Trigonal KIrS2 from first principles

This crystal was derived from LiIrS2 (P-3m1; itself a constructed crystal) by replacing Li by K.

Method
The geometry is from r2SCAN (VASP, 520 eV cutoff) under symmetry constraints. Single-point runs followed with G0W0@HSE06 (VASP).

Computing times, on virtual CPUs of a shared Intel Xeon server
Method | k-points | One run
r2SCAN (VASP) | 9×9×5 | not given
TPSS (Quantum ESPRESSO) | 9×9×5 | 4.6 min on 1 CPU
TASK (GPAW) | 9×9×5 | not given
HSE06 (Quantum ESPRESSO) | 5×5×3 | 4.7 min on 8 CPUs
HSE12 (VASP) | 5×5×3 | not given
G0W0@HSE06 (VASP) | 5×5×3 | not given
evGW0@r2SCAN (VASP) | 5×5×3 | not given
One run is the wall time to compute the 4-atom cell from scratch, at fixed geometry with those k-points, plus any analysis of its bands, orbitals and charges, which differs between methods.

The G0W0@HSE06 k-mesh misses a band edge, which was reached by a step of 0.21 eV along the r2SCAN bands. Spin-orbit coupling is left out of the properties listed below, though the crystal holds Ir. The formation energy's elemental references include the S8 molecule. For the thermal conductivity, force constants were fitted to randomly displaced supercells, with k-meshes of their own, for the phonons' Boltzmann equation with three-phonon, four-phonon and isotope scattering. The crystal is perfect, ordered and at its 0 K volume, and conduction and scattering by electrons are left out. With r2SCAN or PBEsol, half of about 90 measured crystals came within a fifth and nine in ten within a factor of 2, not counting the softest and most anharmonic, for which no value is given. Where no program gave Born charges under r2SCAN, PBEsol's were used, which in eleven tests changed a value by up to 4%. A learned potential lacks long-range dipole forces, and is typically 10 to 25% from DFT.

Properties
Property | r2SCAN | G0W0@HSE06
Band gap (eV) | 1.55 | 2.57
Formation energy (eV/atom) | −0.870 | n/a
Volume per atom (Å³) | 20.40 | n/a
Mean lattice thermal conductivity at 300 K (W/(m K)) | 18.6 | n/a

In r2SCAN the gap is indirect; the valence edge is mainly Ir d and S p; the conduction edge is mainly Ir d. The self-consistent evGW0@r2SCAN in the program VASP gives a band gap of 2.27 eV.

Stability
At 0 K, r2SCAN finds no imaginary vibration at the zone centre.

Structure
The crystal is trigonal (P-3m1). Its primitive cell in POSCAR format:
KIrS2
1.0
3.6889 0 0
-1.8445 3.1947 0
0 0 6.9234
K S Ir
1 2 1
Direct
0 0 0
0.3333 0.6667 0.3352
0.6667 0.3333 0.6648
0 0 0.5